Relaxed surfaces of MoSi2Fe3Al6 (P4/nmm)

Miller indices refer to the conventional cell with roughly a = 3.1 Å, c = 32.3 Å. A slab's termination, or an adsorbate's site, needn't be the most stable one. Unless it was free, the lattice is the bulk crystal's, which may come from another functional.

A (001) slab (12 Al, 6 Fe, 2 Mo and 4 Si atoms, net moment 1 μB), relaxed in PBEsol:
24
Lattice="3.0673 0 0 0 3.0673 0 0 0 45.5788" pbc="T T F"
Al 0.767 0.767 7.35
Fe 2.3 2.3 8.575
Al 0.767 0.767 9.88
Al 2.3 2.3 11.418
Fe 0.767 0.767 12.681
Al 2.3 2.3 13.959
Al 0.767 0.767 15.495
Fe 2.3 2.3 16.787
Al 0.767 0.767 18.022
Si 2.3 2.3 19.435
Mo 0.767 0.767 20.792
Si 2.3 2.3 22.115
Si 0.767 0.767 23.464
Mo 2.3 2.3 24.786
Si 0.767 0.767 26.144
Al 2.3 2.3 27.556
Fe 0.767 0.767 28.792
Al 2.3 2.3 30.084
Al 0.767 0.767 31.62
Fe 2.3 2.3 32.898
Al 0.767 0.767 34.161
Al 2.3 2.3 35.699
Fe 0.767 0.767 37.004
Al 2.3 2.3 38.229

A (110) slab (60 Al, 30 Fe, 10 Mo and 20 Si atoms, net moment 17.7 μB), relaxed in PBEsol:
120
Lattice="4.3378 0 0 0 32.5386 0 0 0 23.2555" pbc="T T F"
Si 2.169 0.663 7.148
Si 0 31.875 7.148
Mo 0 2.008 7.195
Si 2.169 3.428 7.169
Al 0 4.779 7.24
Al 2.169 27.76 7.24
Si 0 29.111 7.169
Mo 2.169 30.53 7.195
Al 0 7.334 7.3
Al 2.169 8.798 7.331
Al 2.169 11.397 7.341
Al 0 12.899 7.344
Al 0 15.515 7.34
Al 2.169 17.023 7.34
Al 2.169 19.64 7.344
Al 0 21.141 7.341
Al 0 23.74 7.331
Al 2.169 25.204 7.3
Fe 2.169 6.031 7.407
Fe 0 26.507 7.407
Fe 0 10.094 7.456
Fe 2.169 14.206 7.454
Fe 0 18.332 7.454
Fe 2.169 22.445 7.456
Si 0 0.677 9.351
Mo 2.169 1.972 9.379
Si 0 3.313 9.383
Al 2.169 4.713 9.445
Al 0 27.826 9.445
Si 2.169 29.226 9.383
Mo 0 30.567 9.379
Si 2.169 31.861 9.351
Fe 0 5.944 9.498
Al 2.169 7.251 9.513
Al 0 8.803 9.529
Fe 2.169 10.076 9.528
Al 0 11.366 9.532
Al 2.169 12.926 9.532
Fe 0 14.208 9.522
Al 2.169 15.491 9.529
Al 0 17.048 9.529
Fe 2.169 18.33 9.522
Al 0 19.612 9.532
Al 2.169 21.173 9.532
Fe 0 22.462 9.528
Al 2.169 23.735 9.529
Al 0 25.288 9.513
Fe 2.169 26.595 9.498
Si 2.169 0.662 11.628
Mo 0 1.965 11.628
Si 2.169 3.303 11.628
Al 0 4.68 11.628
Fe 2.169 5.912 11.628
Al 0 7.21 11.628
Al 2.169 8.81 11.628
Fe 0 10.073 11.628
Al 2.169 11.349 11.628
Al 0 12.942 11.628
Fe 2.169 14.21 11.628
Al 0 15.477 11.628
Al 2.169 17.062 11.628
Fe 0 18.329 11.628
Al 2.169 19.597 11.628
Al 0 21.19 11.628
Fe 2.169 22.465 11.628
Al 0 23.729 11.628
Al 2.169 25.329 11.628
Fe 0 26.627 11.628
Al 2.169 27.858 11.628
Si 0 29.236 11.628
Mo 2.169 30.574 11.628
Si 0 31.876 11.628
Al 2.169 7.251 13.742
Al 0 8.803 13.727
Fe 2.169 10.076 13.728
Al 0 11.366 13.724
Al 2.169 12.926 13.723
Fe 0 14.208 13.734
Al 2.169 15.491 13.727
Al 0 17.048 13.727
Fe 2.169 18.33 13.734
Al 0 19.612 13.723
Al 2.169 21.173 13.724
Fe 0 22.462 13.728
Al 2.169 23.735 13.727
Al 0 25.288 13.742
Al 2.169 4.713 13.811
Fe 0 5.944 13.757
Fe 2.169 26.595 13.757
Al 0 27.826 13.811
Si 0 0.677 13.904
Mo 2.169 1.972 13.877
Si 0 3.313 13.872
Si 2.169 29.226 13.872
Mo 0 30.567 13.877
Si 2.169 31.861 13.904
Fe 2.169 6.031 15.849
Fe 0 10.094 15.8
Fe 2.169 14.206 15.801
Fe 0 18.332 15.801
Fe 2.169 22.445 15.8
Fe 0 26.507 15.849
Al 2.169 8.798 15.925
Al 2.169 11.397 15.915
Al 0 12.899 15.911
Al 0 15.515 15.915
Al 2.169 17.023 15.915
Al 2.169 19.64 15.911
Al 0 21.141 15.915
Al 0 23.74 15.925
Al 0 4.779 16.015
Al 0 7.334 15.956
Al 2.169 25.204 15.956
Al 2.169 27.76 16.015
Si 2.169 0.663 16.107
Mo 0 2.008 16.061
Si 2.169 3.428 16.087
Si 0 29.111 16.087
Mo 2.169 30.53 16.061
Si 0 31.875 16.107

A (111) slab (60 Al, 30 Fe, 10 Mo and 20 Si atoms, net moment 17.6 μB), relaxed in PBEsol:
120
Lattice="4.3378 0 0 2.1689 32.6108 0 0 0 25.3107" pbc="T T F"
Si 4.338 1.032 6.8
Mo 2.169 1.919 7.342
Si 4.338 3.4 7.283
Al 2.169 4.632 7.546
Fe 4.338 5.841 7.767
Al 2.169 7.17 7.753
Al 4.338 8.601 7.867
Fe 2.169 9.875 8.089
Al 4.338 11.18 8.053
Al 2.169 12.663 8.156
Al 2.169 15.266 8.321
Fe 4.338 13.957 8.353
Al 4.338 16.761 8.42
Fe 2.169 18.057 8.619
Al 4.338 19.368 8.593
Al 2.169 20.866 8.692
Fe 4.338 22.158 8.893
Al 2.169 23.462 8.865
Al 4.338 24.93 8.938
Fe 2.169 26.219 9.142
Al 4.338 27.481 9.073
Si 2.169 28.824 9.094
Si 2.169 0.247 9.234
Mo 4.338 30.232 9.242
Si 2.169 31.482 9.222
Mo 4.338 1.669 9.383
Si 2.169 3.017 9.6
Al 4.338 4.399 9.712
Fe 2.169 5.612 9.852
Al 4.338 6.922 9.945
Al 2.169 8.453 10.075
Fe 4.338 9.716 10.154
Al 2.169 11.002 10.245
Al 4.338 12.543 10.345
Fe 2.169 13.82 10.418
Al 4.338 15.097 10.508
Al 2.169 16.64 10.608
Fe 4.338 17.918 10.683
Al 2.169 19.195 10.777
Al 4.338 20.744 10.878
Fe 2.169 22.03 10.964
Al 4.338 23.298 11.05
Al 2.169 24.851 11.148
Fe 4.338 26.159 11.234
Al 2.169 27.391 11.276
Si 4.338 28.792 11.317
Mo 2.169 30.132 11.422
Si 4.338 0.152 11.541
Si 4.338 31.432 11.457
Mo 2.169 1.451 11.625
Si 4.338 2.797 11.745
Al 2.169 4.199 11.886
Fe 4.338 5.428 11.96
Al 2.169 6.724 12.057
Al 4.338 8.311 12.167
Fe 2.169 9.569 12.253
Al 4.338 10.84 12.336
Al 2.169 12.417 12.442
Fe 4.338 13.68 12.523
Al 2.169 14.943 12.604
Al 4.338 16.514 12.707
Fe 2.169 17.776 12.788
Al 4.338 19.039 12.869
Al 2.169 20.616 12.974
Fe 4.338 21.888 13.058
Al 2.169 23.145 13.144
Al 4.338 24.733 13.254
Fe 2.169 26.029 13.351
Al 4.338 27.258 13.425
Si 2.169 28.66 13.566
Mo 4.338 30.006 13.685
Si 2.169 31.305 13.77
Si 2.169 0.025 13.854
Mo 4.338 1.325 13.889
Si 2.169 2.665 13.994
Al 4.338 4.066 14.035
Fe 2.169 5.298 14.077
Al 4.338 6.606 14.162
Al 2.169 8.158 14.261
Fe 4.338 9.426 14.347
Al 2.169 10.713 14.432
Al 4.338 12.262 14.534
Fe 2.169 13.539 14.627
Al 4.338 14.817 14.703
Al 2.169 16.36 14.802
Fe 4.338 17.637 14.892
Al 2.169 18.914 14.965
Al 4.338 20.455 15.066
Fe 2.169 21.741 15.157
Al 4.338 23.003 15.236
Al 2.169 24.535 15.366
Fe 4.338 25.845 15.459
Al 2.169 27.058 15.599
Si 4.338 28.44 15.71
Mo 2.169 29.788 15.927
Mo 2.169 1.225 16.069
Si 4.338 31.21 16.076
Si 2.169 32.585 16.088
Si 4.338 2.633 16.217
Al 2.169 3.975 16.237
Fe 4.338 5.238 16.169
Al 2.169 6.527 16.373
Al 4.338 7.995 16.446
Fe 2.169 9.299 16.417
Al 4.338 10.591 16.619
Al 2.169 12.089 16.718
Fe 4.338 13.399 16.692
Al 2.169 14.696 16.891
Al 4.338 16.191 16.99
Fe 2.169 17.5 16.957
Al 4.338 18.794 17.154
Fe 4.338 21.582 17.221
Al 2.169 20.277 17.258
Al 2.169 22.855 17.443
Fe 2.169 25.616 17.544
Al 4.338 24.287 17.557
Al 4.338 26.824 17.765
Si 2.169 28.057 18.027
Mo 4.338 29.538 17.969
Si 2.169 30.425 18.511
